Relaxed point defects in Ba3Sc2Zn2As2O5 (I4/mmm)

Each is one defect in a periodic cell, named by the atoms that it adds and removes. Nearby atoms may have rearranged, and its site needn't be the most stable one. Unless it was free, the lattice is the bulk crystal's, which may come from another functional.

Sc in place of one O atom (As18Ba27O44Sc19Zn18, charge +5), loosely relaxed in r2SCAN:
126
Lattice="12.5574 0 0 0 12.5574 0 6.2787 6.2787 14.2506" pbc="T T T"
O 8.381 8.33 0.019
O 4.151 12.569 0.042
O 12.231 0.379 0.192
O 8.759 0.256 0.287
Sc 10.09 1.45 1.51
Sc 12.658 4.327 1.764
Sc 4.161 4.151 1.927
Sc 8.261 4.16 1.936
Sc 12.557 8.296 1.931
O 11.007 3.156 2.023
Sc 4.172 8.323 1.973
Sc 8.394 8.291 1.995
Sc 4.123 12.56 2.006
O 6.306 4.132 2.147
O 12.576 10.399 2.12
Sc 12.631 12.318 2.057
O 2.021 3.994 2.183
O 4.155 6.213 2.222
O 12.437 6.212 2.233
O 2.074 8.296 2.232
O 6.29 8.288 2.248
O 4.217 2.082 2.281
O 8.531 6.133 2.257
O 10.473 8.365 2.261
O 4.134 10.439 2.253
O 8.371 10.402 2.284
Sc 8.125 12.351 2.257
O 6.216 12.5 2.261
O 2.013 12.68 2.294
O 8.46 2.014 2.465
O 10.634 12.628 2.698
Ba 2.099 6.249 3.973
Ba 6.263 6.242 3.974
Ba 2.127 10.385 4.019
Ba 2.193 2.108 4.107
Ba 6.229 2.105 4.056
Ba 10.484 6.313 4.073
Ba 6.184 10.338 4.051
Ba 10.476 10.355 4.089
Ba 10.454 2.114 4.55
As 4.191 4.183 5.636
As 8.37 8.338 5.65
As 12.576 8.349 5.643
As 8.334 12.506 5.628
As 12.606 12.54 5.644
As 8.364 4.214 5.654
As 12.592 4.205 5.661
As 4.18 8.331 5.679
As 4.187 12.548 5.657
Zn 6.269 4.23 7.126
Zn 14.673 4.224 7.142
Zn 4.188 6.243 7.128
Zn 8.376 6.29 7.141
Zn 12.581 6.294 7.145
Zn 6.291 8.372 7.132
Zn 10.482 8.371 7.135
Zn 14.648 8.37 7.126
Zn 8.372 10.428 7.136
Zn 12.6 10.435 7.135
Zn 4.191 10.475 7.135
Zn 10.482 12.498 7.136
Zn 6.28 12.564 7.126
Zn 14.664 12.568 7.14
Zn 4.192 14.668 7.141
Zn 10.486 4.268 7.183
Zn 8.314 14.673 7.155
Zn 12.638 14.674 7.18
As 10.483 14.684 8.536
As 6.295 6.287 8.601
As 10.491 6.3 8.626
As 14.657 6.29 8.603
As 6.308 10.497 8.61
As 10.501 10.46 8.595
As 14.653 10.49 8.609
As 6.279 14.712 8.603
As 14.671 14.709 8.625
Ba 16.752 8.37 10.043
Ba 8.412 8.353 10.231
Ba 12.571 12.619 10.232
Ba 16.741 12.649 10.181
Ba 8.446 12.652 10.169
Ba 12.598 8.353 10.291
Ba 8.378 16.812 10.305
Ba 12.612 16.824 10.335
Ba 16.751 16.82 10.325
O 16.778 10.594 11.784
O 6.34 12.651 11.841
O 6.347 8.437 11.875
O 8.446 10.531 11.86
O 16.773 6.387 11.974
O 10.488 8.381 12.025
O 14.693 8.42 11.968
O 12.577 10.498 11.973
Sc 6.423 10.626 12.003
O 10.502 12.603 12
O 14.646 12.609 12.005
O 8.404 14.72 12.008
O 12.584 14.717 11.998
O 16.753 14.691 12.035
O 10.494 16.789 12.013
O 8.355 6.312 12.153
O 12.633 6.327 12.223
Sc 10.499 10.496 12.194
Sc 14.602 10.549 12.171
Sc 6.303 14.698 12.225
Sc 10.5 14.686 12.224
O 6.271 16.828 12.161
O 14.704 16.834 12.188
Sc 10.487 6.293 12.315
Sc 14.652 14.696 12.274
Sc 6.27 6.335 12.374
Sc 14.73 6.353 12.44
Ba 16.924 8.786 13.394
O 6.364 10.602 14.04
Ba 8.455 8.413 14.084
Ba 8.45 12.62 14.081
Ba 16.737 12.646 14.059
Ba 12.512 8.389 14.193
O 10.455 10.445 14.2
O 14.75 10.425 14.217
Ba 12.535 12.584 14.182
O 6.287 14.558 14.211
O 10.489 14.671 14.231
Ba 8.449 16.662 14.184
Ba 12.501 16.68 14.243
Ba 16.73 16.655 14.233

Sc in place of one O atom (As18Ba27O44Sc19Zn18, charge +4, atomic moments summing to 0.4 μB), loosely relaxed in r2SCAN:
126
Lattice="12.5574 0 0 0 12.5574 0 6.2787 6.2787 14.2506" pbc="T T T"
O 8.517 0.109 0.028
O 8.519 4.078 0.029
Sc 10.292 2.095 1.862
Sc 12.623 4.335 1.94
Sc 12.559 8.374 1.941
Sc 12.623 12.411 1.938
Sc 4.18 4.174 1.965
Sc 8.286 4.288 1.996
Sc 4.189 8.374 1.973
Sc 8.403 8.374 1.967
Sc 8.286 12.46 1.995
Sc 4.18 12.575 1.965
O 2.045 4.091 2.24
O 6.301 4.173 2.212
O 4.177 6.265 2.236
O 8.435 6.265 2.238
O 12.535 6.278 2.205
O 2.091 8.374 2.234
O 6.299 8.374 2.234
O 4.177 10.484 2.235
O 8.435 10.483 2.238
O 12.534 10.47 2.206
O 6.3 12.575 2.212
O 2.045 12.656 2.239
O 4.212 2.096 2.267
O 10.483 8.373 2.261
O 8.458 2.095 2.404
O 10.547 3.961 2.43
O 10.547 12.785 2.428
Ba 6.255 2.095 4.025
Ba 2.125 6.302 3.978
Ba 6.262 6.308 3.982
Ba 10.477 6.297 4.019
Ba 2.125 10.448 3.979
Ba 6.262 10.442 3.981
Ba 10.477 10.448 4.019
Ba 2.177 2.094 4.057
Ba 10.454 14.647 4.752
As 4.197 4.193 5.649
As 8.385 8.369 5.647
As 12.567 8.369 5.635
As 4.195 12.563 5.648
As 8.352 4.223 5.69
As 12.609 4.209 5.679
As 4.198 8.378 5.665
As 8.348 12.515 5.69
As 12.609 12.528 5.677
Zn 4.193 6.274 7.12
Zn 12.579 6.305 7.146
Zn 6.304 8.369 7.127
Zn 10.477 8.367 7.126
Zn 14.646 8.365 7.115
Zn 12.585 10.427 7.144
Zn 4.197 10.48 7.123
Zn 4.193 14.659 7.129
Zn 6.264 4.195 7.151
Zn 14.683 4.194 7.152
Zn 10.491 4.283 7.195
Zn 8.375 6.304 7.152
Zn 8.375 10.427 7.152
Zn 10.49 12.446 7.191
Zn 14.685 12.549 7.151
Zn 6.258 12.55 7.151
Zn 8.285 14.645 7.198
Zn 12.667 14.648 7.2
As 10.482 14.645 8.535
As 6.299 6.27 8.613
As 10.487 6.304 8.634
As 14.656 6.272 8.607
As 10.49 10.43 8.633
As 6.299 10.473 8.613
As 14.658 10.467 8.606
As 6.261 14.652 8.637
As 14.689 14.65 8.64
Ba 16.753 8.372 10.022
Ba 8.403 8.372 10.247
Ba 12.584 8.371 10.274
Ba 8.409 12.568 10.252
Ba 12.575 12.557 10.274
Ba 16.753 12.558 10.252
Ba 8.409 16.731 10.253
Ba 12.575 16.743 10.277
Ba 16.752 16.743 10.253
O 16.768 6.284 11.901
O 6.304 8.372 11.884
O 14.69 8.372 11.922
O 16.769 10.46 11.898
O 8.397 6.272 11.997
O 12.589 6.282 12.044
O 10.486 8.372 12.021
O 8.396 10.472 11.997
O 12.589 10.462 12.043
O 14.671 12.548 12.037
O 6.301 12.558 11.997
O 10.488 12.559 12.005
O 8.398 14.65 11.998
O 12.576 14.651 11.997
O 16.758 14.65 12.023
O 6.301 16.743 11.997
O 10.488 16.742 12.007
O 14.671 16.752 12.039
Sc 6.345 6.233 12.195
Sc 6.345 10.511 12.196
Sc 6.303 14.651 12.23
Sc 10.49 14.65 12.237
Sc 10.49 6.277 12.252
Sc 14.645 6.256 12.251
Sc 10.49 10.467 12.252
Sc 14.645 10.488 12.25
Sc 14.657 14.651 12.251
Ba 16.831 8.372 13.401
Ba 8.44 8.373 14.133
Ba 16.747 12.604 14.135
Ba 16.748 16.699 14.134
O 10.462 6.286 14.242
O 18.782 6.365 14.224
Ba 12.548 8.373 14.191
O 18.782 10.379 14.227
O 10.463 10.461 14.242
Ba 8.434 12.605 14.169
Ba 12.528 12.598 14.204
O 6.292 14.651 14.219
O 10.481 14.651 14.235
O 14.671 14.651 14.242
Ba 8.434 16.698 14.168
Ba 12.528 16.705 14.204

Sc in place of one As atom (As17Ba27O45Sc19Zn18, charge +2), relaxed in r2SCAN:
126
Lattice="12.5574 0 0 0 12.5574 0 6.2787 6.2787 14.2506" pbc="T T T"
Ba 2.092 2.091 0
Ba 6.278 2.082 0.006
Ba 10.466 2.091 0.001
O 4.172 4.172 0.001
O 8.386 4.171 0.002
Ba 2.082 6.278 0.005
Ba 10.475 6.279 0.005
O 4.171 8.387 0.002
O 8.385 8.385 0.003
Ba 2.091 10.466 0.001
Ba 6.279 10.475 0.005
Ba 10.466 10.465 0.001
Ba 6.279 6.278 0.057
Sc 12.558 12.558 1.948
Sc 4.18 4.179 1.976
Sc 8.379 4.179 1.977
Sc 12.558 4.181 1.981
Sc 4.18 8.379 1.977
Sc 8.379 8.379 1.977
Sc 12.559 8.377 1.981
Sc 4.181 12.558 1.98
Sc 8.377 12.558 1.981
O 4.182 2.092 2.243
O 8.379 2.092 2.246
O 2.092 4.18 2.244
O 6.28 4.192 2.223
O 10.467 4.181 2.246
O 4.194 6.28 2.223
O 8.368 6.28 2.224
O 12.56 6.279 2.219
O 2.093 8.378 2.247
O 6.28 8.366 2.224
O 10.467 8.378 2.244
O 4.182 10.467 2.247
O 8.379 10.467 2.244
O 6.28 12.558 2.219
O 12.559 2.081 2.287
O 12.559 10.477 2.285
O 2.082 12.558 2.287
O 10.477 12.558 2.285
Ba 6.278 2.124 3.912
Ba 2.123 6.278 3.912
Ba 6.28 6.28 3.94
Ba 10.437 6.28 3.912
Ba 6.28 10.437 3.912
Ba 2.105 2.105 3.955
Ba 10.455 2.104 3.955
Ba 2.103 10.455 3.955
Ba 10.456 10.455 3.956
As 12.559 4.304 5.534
As 12.561 8.251 5.534
As 4.305 12.559 5.534
As 8.251 12.561 5.534
As 4.199 4.199 5.618
As 8.361 4.199 5.618
As 4.199 8.361 5.617
As 8.364 8.365 5.622
Sc 12.558 12.559 6.913
Zn 6.283 4.207 7.123
Zn 10.428 4.262 7.067
Zn 14.693 4.26 7.068
Zn 4.208 6.283 7.123
Zn 8.354 6.28 7.119
Zn 12.556 6.279 7.126
Zn 10.433 8.287 7.07
Zn 14.695 8.289 7.068
Zn 6.28 8.354 7.118
Zn 12.558 9.982 7.141
Zn 4.262 10.428 7.067
Zn 8.288 10.433 7.07
Zn 6.278 12.555 7.126
Zn 9.981 12.558 7.142
Zn 15.134 12.555 7.143
Zn 4.26 14.693 7.068
Zn 8.29 14.695 7.068
Zn 12.556 15.136 7.145
As 10.503 10.502 8.471
As 14.609 10.502 8.467
As 10.502 14.61 8.468
As 14.608 14.607 8.469
As 6.28 6.28 8.605
As 10.471 6.275 8.593
As 14.644 6.276 8.591
As 6.275 10.471 8.593
As 6.276 14.643 8.591
Ba 8.376 8.375 10.28
Ba 12.556 8.363 10.32
Ba 16.739 8.373 10.282
Ba 8.363 12.556 10.32
Ba 16.749 12.557 10.321
Ba 8.374 16.739 10.281
Ba 12.557 16.749 10.321
Ba 16.737 16.737 10.281
Ba 12.555 12.555 10.428
O 8.371 6.278 11.969
O 12.556 6.277 12.004
O 16.742 6.277 11.97
O 6.276 8.371 11.969
O 10.46 8.372 11.982
O 14.65 8.373 11.98
O 8.372 10.461 11.981
O 12.556 10.457 12.005
O 16.739 10.461 11.98
O 6.276 12.556 12.004
O 10.456 12.556 12.005
O 14.654 12.556 12.005
O 8.373 14.651 11.98
O 12.556 14.655 12.005
O 16.74 14.652 11.984
O 6.276 16.741 11.97
O 10.46 16.739 11.98
O 14.651 16.74 11.983
Sc 6.277 6.278 12.242
Sc 10.454 6.277 12.268
Sc 14.659 6.278 12.269
Sc 6.277 10.454 12.268
Sc 10.456 10.456 12.289
Sc 14.657 10.456 12.29
Sc 6.278 14.659 12.269
Sc 10.456 14.657 12.29
Sc 14.657 14.657 12.291
O 6.278 6.279 14.228
O 10.438 6.276 14.247
O 14.675 6.279 14.247
O 6.278 10.438 14.247
O 6.281 14.675 14.247

Sc in place of one As atom (As17Ba27O45Sc19Zn18, charge +4), loosely relaxed in r2SCAN:
126
Lattice="12.5574 0 0 0 12.5574 0 6.2787 6.2787 14.2506" pbc="T T T"
Ba 6.286 2.079 0.014
Ba 10.483 2.074 0.001
O 4.123 4.127 0.043
Ba 2.081 6.276 0.018
Ba 10.478 6.27 0.014
O 4.147 8.412 0.02
O 8.426 8.431 0.04
Ba 6.281 10.477 0.02
O 8.437 4.123 0.05
Ba 6.293 6.263 0.213
Sc 12.561 12.555 1.91
Sc 4.165 4.167 2.007
Sc 8.395 4.165 2.017
Sc 12.562 4.183 1.98
Sc 4.181 8.378 1.978
Sc 8.391 8.392 2.004
Sc 12.559 8.369 1.96
Sc 4.189 12.559 1.962
Sc 8.375 12.555 1.979
O 6.28 4.194 2.236
O 4.204 6.277 2.23
O 8.365 6.279 2.237
O 12.559 6.279 2.204
O 2.094 8.369 2.224
O 6.282 8.355 2.23
O 4.193 10.466 2.225
O 6.281 12.56 2.203
O 4.171 2.085 2.266
O 8.388 2.083 2.287
O 12.559 2.07 2.289
O 2.086 4.177 2.282
O 10.477 4.173 2.289
O 10.474 8.388 2.26
O 8.382 10.472 2.278
O 12.56 10.48 2.25
O 2.078 12.558 2.253
O 10.489 12.557 2.287
Ba 2.12 10.44 3.849
Ba 2.097 2.088 3.924
Ba 6.261 2.117 3.899
Ba 10.464 2.095 3.93
Ba 2.128 6.299 3.902
Ba 10.442 6.3 3.898
Ba 6.263 10.431 3.901
Ba 10.47 10.46 3.918
Ba 6.274 6.285 3.97
As 12.558 4.355 5.486
As 12.57 8.313 5.502
As 4.255 12.542 5.501
As 8.211 12.554 5.484
As 4.184 4.185 5.632
As 8.36 4.197 5.625
As 8.373 8.373 5.638
As 4.171 8.389 5.662
Zn 12.755 10.375 6.69
Zn 14.764 12.35 6.706
Zn 10.436 4.34 6.992
Zn 14.681 4.322 7.008
Zn 10.5 8.322 7.008
Zn 8.243 10.432 7.017
Zn 9.957 12.496 7.022
Zn 4.241 14.614 6.997
Zn 8.219 14.672 6.988
Zn 12.599 15.181 7.039
Zn 6.256 4.217 7.134
Zn 4.207 6.299 7.133
Zn 8.339 6.301 7.135
Zn 12.575 6.35 7.142
Zn 6.261 8.348 7.13
Zn 14.639 8.335 7.085
Zn 4.23 10.473 7.091
Zn 6.224 12.533 7.141
Sc 12.515 12.608 8.066
As 10.687 10.577 8.339
As 14.535 14.425 8.323
As 10.59 14.516 8.31
As 14.571 10.541 8.523
As 6.281 6.275 8.615
As 10.485 6.292 8.575
As 14.644 6.266 8.595
As 6.293 10.468 8.598
As 6.262 14.627 8.571
Ba 8.381 8.371 10.275
Ba 12.571 8.38 10.316
Ba 16.742 8.368 10.282
Ba 8.382 12.547 10.327
Ba 16.731 12.542 10.315
Ba 8.375 16.737 10.269
Ba 12.566 16.731 10.328
Ba 16.74 16.731 10.273
Ba 12.58 12.528 10.824
O 8.379 6.27 11.941
O 16.744 6.268 11.948
O 6.286 8.368 11.948
O 8.381 14.65 11.947
O 6.283 16.733 11.939
O 10.462 16.731 11.947
O 12.563 6.271 11.97
O 10.462 8.372 11.952
O 14.661 8.363 11.981
O 8.381 10.453 11.958
O 16.749 10.451 11.98
O 6.283 12.549 11.969
O 16.739 14.65 11.952
O 14.658 16.731 11.958
O 12.562 10.412 12.134
O 10.428 12.547 12.093
O 14.7 12.549 12.13
O 12.564 14.683 12.089
Sc 6.28 6.275 12.209
Sc 6.279 14.648 12.249
Sc 10.464 6.276 12.25
Sc 14.663 6.271 12.264
Sc 6.284 10.45 12.264
Sc 10.436 14.677 12.332
Sc 14.691 14.682 12.35
Sc 10.429 10.419 12.352
Sc 14.7 10.413 12.354
O 6.277 6.28 14.198
O 10.445 6.283 14.228
Ba 8.36 8.35 14.248
O 6.288 10.431 14.245
O 6.276 14.668 14.227
Ba 8.361 16.753 14.22
Ba 16.764 16.753 14.245
O 14.683 18.827 14.245

Sc in place of one As atom (As17Ba27O45Sc19Zn18, charge +6), relaxed in r2SCAN:
126
Lattice="12.5574 0 0 0 12.5574 0 6.2787 6.2787 14.2506" pbc="T T T"
Ba 6.278 2.076 0.013
O 4.135 4.132 0.028
O 8.424 4.134 0.029
Ba 2.075 6.278 0.013
Ba 10.482 6.279 0.014
O 4.136 8.422 0.028
O 8.422 8.42 0.028
Ba 6.278 10.483 0.013
Ba 6.277 6.278 0.178
Sc 12.558 12.557 1.923
Sc 4.172 4.172 1.986
Sc 8.386 4.172 1.986
Sc 12.558 4.18 1.968
Sc 4.173 8.385 1.985
Sc 8.386 8.385 1.986
Sc 12.558 8.376 1.969
Sc 4.181 12.557 1.969
Sc 8.377 12.558 1.969
O 6.28 4.195 2.221
O 4.198 6.279 2.221
O 8.363 6.279 2.221
O 12.56 6.279 2.204
O 6.28 8.361 2.221
O 6.28 12.558 2.204
O 4.171 2.086 2.266
O 8.389 2.087 2.269
O 12.558 2.072 2.318
O 2.087 4.17 2.265
O 10.472 4.17 2.269
O 2.088 8.386 2.267
O 10.472 8.388 2.268
O 4.173 10.471 2.267
O 8.389 10.471 2.266
O 12.558 10.486 2.315
O 2.072 12.557 2.317
O 10.487 12.557 2.316
Ba 2.115 2.114 3.906
Ba 6.277 2.13 3.867
Ba 10.445 2.112 3.907
Ba 2.132 6.276 3.866
Ba 6.279 6.277 3.929
Ba 10.428 6.278 3.867
Ba 2.114 10.445 3.904
Ba 6.28 10.429 3.867
Ba 10.446 10.447 3.905
As 12.558 4.349 5.482
As 12.557 8.214 5.477
As 4.346 12.556 5.48
As 8.212 12.554 5.482
As 4.197 4.196 5.622
As 8.362 4.196 5.625
As 4.198 8.36 5.622
As 8.361 8.361 5.621
Zn 10.416 4.35 6.991
Zn 14.698 4.355 6.985
Zn 10.419 8.205 6.984
Zn 14.694 8.204 6.981
Zn 4.348 10.416 6.99
Zn 8.204 10.417 6.984
Zn 4.352 14.695 6.987
Zn 8.203 14.692 6.983
Zn 6.28 4.247 7.135
Zn 4.248 6.282 7.135
Zn 8.311 6.284 7.139
Zn 6.283 8.31 7.138
Zn 12.557 9.886 7.061
Zn 9.884 12.551 7.066
Zn 15.228 12.56 7.059
Zn 12.561 15.236 7.068
Zn 12.561 6.283 7.186
Zn 6.278 12.561 7.188
Sc 12.559 12.559 7.976
As 10.619 10.613 8.335
As 14.498 10.619 8.326
As 10.62 14.494 8.33
As 14.502 14.499 8.333
As 6.278 6.278 8.637
As 10.468 6.279 8.595
As 14.649 6.28 8.596
As 6.278 10.467 8.594
As 6.279 14.649 8.596
Ba 8.366 8.366 10.296
Ba 16.743 8.37 10.294
Ba 8.37 16.744 10.294
Ba 16.739 16.74 10.296
Ba 12.559 8.362 10.363
Ba 8.362 12.558 10.364
Ba 16.75 12.558 10.36
Ba 12.559 16.752 10.363
Ba 12.554 12.553 10.777
O 16.741 6.278 11.949
O 6.276 16.741 11.949
O 8.371 6.276 11.95
O 12.556 6.278 11.985
O 6.275 8.371 11.95
O 10.457 8.374 11.952
O 14.655 8.374 11.955
O 8.374 10.457 11.953
O 16.737 10.459 11.954
O 6.276 12.556 11.984
O 8.374 14.656 11.955
O 16.737 14.654 11.957
O 10.458 16.737 11.954
O 14.653 16.737 11.959
O 12.556 10.428 12.08
O 10.427 12.555 12.08
O 14.682 12.555 12.078
O 12.556 14.683 12.078
Sc 6.277 6.278 12.229
Sc 10.448 6.278 12.266
Sc 14.664 6.278 12.267
Sc 6.277 10.448 12.267
Sc 10.428 10.427 12.343
Sc 14.684 10.428 12.343
Sc 6.277 14.664 12.267
Sc 10.428 14.683 12.342
Sc 14.683 14.683 12.343
O 6.278 6.278 14.216
O 10.426 6.279 14.241
O 14.688 6.279 14.242
Ba 8.358 8.358 14.244
Ba 16.756 8.358 14.243
O 6.278 10.426 14.241
O 6.279 14.688 14.242
Ba 8.359 16.755 14.244
Ba 16.755 16.755 14.243

Sc in place of one As atom (As17Ba27O45Sc19Zn18, charge -2, atomic moments summing to 1.2 μB), relaxed in r2SCAN:
126
Lattice="12.5574 0 0 0 12.5574 0 6.2787 6.2787 14.2506" pbc="T T T"
O 12.543 8.331 -0.001
Ba 2.086 10.468 0.006
Sc 8.35 4.205 1.947
Sc 4.197 4.193 1.964
Sc 12.566 4.186 1.958
Sc 12.565 8.348 1.979
Sc 4.189 8.368 1.98
Sc 8.363 8.356 1.965
Sc 8.366 12.548 1.958
Sc 4.208 12.551 1.975
Sc 12.558 12.556 1.987
O 4.217 2.098 2.234
O 8.359 2.104 2.216
O 12.554 2.111 2.198
O 2.101 4.187 2.227
O 10.453 4.194 2.218
O 10.46 8.345 2.239
O 2.099 8.356 2.246
O 12.56 10.435 2.181
O 4.199 10.46 2.245
O 8.375 10.455 2.227
O 2.123 12.555 2.18
O 10.443 12.559 2.177
O 6.279 4.191 2.25
O 4.192 6.275 2.254
O 8.367 6.275 2.25
O 12.562 6.262 2.269
O 6.281 8.365 2.251
O 6.292 12.552 2.273
Ba 2.18 2.102 3.931
Ba 10.395 2.152 3.872
Ba 10.468 10.393 3.931
Ba 6.296 2.086 3.991
Ba 2.09 6.252 3.992
Ba 6.28 6.276 3.981
Ba 10.471 6.253 3.991
Ba 2.089 10.467 3.976
Ba 6.297 10.47 3.991
Sc 12.436 12.684 5.349
As 12.563 8.259 5.646
As 12.546 3.99 5.685
As 4.18 4.167 5.676
As 8.392 4.167 5.697
As 4.177 8.379 5.657
As 8.388 8.377 5.663
As 4.298 12.559 5.655
As 8.563 12.574 5.68
Zn 12.586 10.549 6.933
Zn 14.566 12.545 6.944
Zn 6.277 4.173 7.13
Zn 12.56 6.183 7.06
Zn 4.167 6.279 7.116
Zn 8.384 6.286 7.133
Zn 6.282 8.395 7.115
Zn 10.524 8.427 7.141
Zn 14.607 8.406 7.148
Zn 4.161 10.506 7.145
Zn 6.38 12.571 7.058
Zn 10.494 4.137 7.197
Zn 14.616 4.129 7.17
Zn 8.434 10.496 7.158
Zn 4.129 14.598 7.164
Zn 8.421 14.624 7.206
Zn 10.624 12.657 7.318
Zn 12.486 14.478 7.32
As 6.269 6.294 8.593
As 10.473 6.299 8.588
As 14.637 6.279 8.582
As 6.284 10.481 8.577
As 14.64 10.477 8.614
As 6.26 14.645 8.598
As 10.451 10.468 8.679
As 14.649 14.678 8.705
As 10.361 14.758 8.858
Ba 12.557 8.384 10.247
Ba 12.554 12.555 10.243
Ba 16.731 12.555 10.248
Ba 8.366 8.378 10.27
Ba 16.733 8.38 10.257
Ba 8.359 12.555 10.277
Ba 8.33 16.784 10.305
Ba 12.555 16.759 10.28
Ba 16.74 16.751 10.271
O 8.369 6.299 12.029
O 12.554 6.291 11.984
O 16.732 6.291 11.998
O 6.264 8.378 11.994
O 10.463 8.374 12.007
O 14.645 8.374 11.999
O 8.36 10.464 12.022
O 12.552 10.468 11.996
O 16.738 10.465 11.998
O 6.264 12.556 11.992
O 10.454 12.561 12.013
O 14.644 12.559 11.998
O 16.74 14.649 12.007
O 12.552 14.657 12.017
O 6.258 16.744 12.029
O 10.455 16.761 12.047
O 14.649 16.752 12.023
O 8.35 14.655 12.05
Sc 10.459 10.465 12.241
Sc 14.644 10.467 12.236
Sc 10.447 14.664 12.238
Sc 14.649 14.654 12.239
Sc 6.269 6.287 12.262
Sc 10.469 6.286 12.266
Sc 14.64 6.283 12.253
Sc 6.272 10.468 12.254
Sc 6.269 14.644 12.268
O 6.269 6.292 14.225
O 10.509 6.292 14.247
O 14.617 6.287 14.234
Ba 8.369 8.361 14.239
Ba 12.554 8.378 14.221
Ba 16.745 8.364 14.215
O 6.27 10.48 14.233
O 10.475 10.47 14.235
O 14.635 10.476 14.225
Ba 8.384 12.562 14.229
Ba 12.542 12.573 14.193
Ba 16.736 12.558 14.224
O 10.469 14.642 14.246
O 14.646 14.636 14.236
Ba 12.553 16.726 14.224
Ba 16.751 16.746 14.232

Sc in place of one As atom (As17Ba27O45Sc19Zn18, charge +3, atomic moments summing to 0.6 μB), relaxed in r2SCAN:
126
Lattice="12.5574 0 0 0 12.5574 0 6.2787 6.2787 14.2506" pbc="T T T"
Ba 6.273 2.083 0.011
O 4.145 4.146 0.025
O 8.433 4.127 0.047
Ba 2.082 6.273 0.011
Ba 10.477 6.287 0.011
O 4.128 8.432 0.045
O 8.416 8.417 0.028
Ba 6.287 10.477 0.01
Ba 6.282 6.281 0.194
Sc 12.559 12.559 1.903
Sc 4.178 4.178 1.988
Sc 8.395 4.165 2.013
Sc 12.557 4.189 1.97
Sc 4.166 8.394 2.012
Sc 8.384 8.384 1.992
Sc 12.563 8.372 1.972
Sc 4.189 12.556 1.97
Sc 8.372 12.562 1.972
O 4.19 2.092 2.239
O 2.092 4.189 2.239
O 6.283 4.199 2.235
O 4.201 6.283 2.235
O 8.363 6.278 2.235
O 12.561 6.28 2.206
O 6.278 8.361 2.235
O 10.47 8.373 2.244
O 8.375 10.47 2.245
O 6.28 12.559 2.206
O 8.389 2.085 2.281
O 12.56 2.076 2.259
O 10.476 4.171 2.278
O 2.085 8.388 2.28
O 4.173 10.476 2.277
O 12.56 10.486 2.261
O 2.076 12.559 2.258
O 10.486 12.559 2.261
Ba 2.114 2.114 3.88
Ba 6.28 2.12 3.915
Ba 10.48 2.081 3.944
Ba 2.12 6.28 3.915
Ba 10.442 6.275 3.912
Ba 6.274 10.442 3.912
Ba 2.082 10.479 3.942
Ba 10.451 10.451 3.886
Ba 6.279 6.278 3.978
As 12.577 4.284 5.506
As 12.536 8.268 5.502
As 8.267 12.535 5.502
As 4.284 12.577 5.505
As 8.382 4.175 5.636
As 4.175 8.382 5.636
As 8.375 8.375 5.647
As 4.179 4.18 5.659
Zn 12.379 10.226 6.827
Zn 10.219 12.375 6.833
Zn 14.85 12.752 6.787
Zn 12.754 14.856 6.794
Zn 10.496 4.216 7.015
Zn 14.614 8.325 7.013
Zn 4.215 10.497 7.015
Zn 8.325 14.614 7.014
Zn 6.287 4.196 7.129
Zn 14.655 4.256 7.091
Zn 4.197 6.288 7.13
Zn 8.358 6.269 7.121
Zn 12.555 6.278 7.13
Zn 10.449 8.282 7.077
Zn 6.269 8.357 7.121
Zn 8.281 10.448 7.077
Zn 6.276 12.554 7.13
Zn 4.254 14.654 7.091
Sc 12.553 12.556 8.05
As 14.471 10.648 8.295
As 10.648 14.47 8.295
As 10.51 10.509 8.544
As 10.48 6.237 8.581
As 6.28 6.279 8.602
As 14.632 6.315 8.583
As 6.237 10.479 8.581
As 6.315 14.631 8.582
As 14.603 14.602 8.557
Ba 8.372 8.372 10.268
Ba 12.556 8.389 10.3
Ba 16.729 8.384 10.266
Ba 8.388 12.555 10.3
Ba 16.724 12.561 10.299
Ba 8.384 16.729 10.266
Ba 12.562 16.725 10.299
Ba 16.742 16.742 10.269
Ba 12.56 12.558 10.803
O 8.376 6.276 11.945
O 16.74 6.282 11.946
O 6.275 8.375 11.946
O 6.281 16.74 11.945
O 12.558 6.279 11.97
O 10.457 8.369 11.977
O 14.653 8.381 11.956
O 8.369 10.458 11.977
O 16.734 10.462 11.954
O 6.278 12.558 11.97
O 8.381 14.654 11.955
O 16.747 14.658 11.981
O 10.461 16.734 11.953
O 14.657 16.747 11.981
O 12.562 10.423 12.112
O 10.423 12.562 12.109
O 14.692 12.554 12.115
O 12.554 14.692 12.112
Sc 6.279 6.279 12.202
Sc 10.462 6.273 12.254
Sc 14.654 6.285 12.256
Sc 10.427 10.427 12.327
Sc 6.273 10.462 12.254
Sc 6.285 14.654 12.255
Sc 14.689 14.689 12.329
Sc 14.687 10.428 12.353
Sc 10.429 14.687 12.352
O 6.279 6.279 14.192
O 14.674 6.294 14.237
Ba 8.362 8.361 14.225
Ba 16.761 8.357 14.246
O 18.823 10.444 14.235
O 6.295 14.673 14.237
Ba 8.357 16.76 14.244
Ba 16.756 16.755 14.227
O 10.444 18.822 14.235
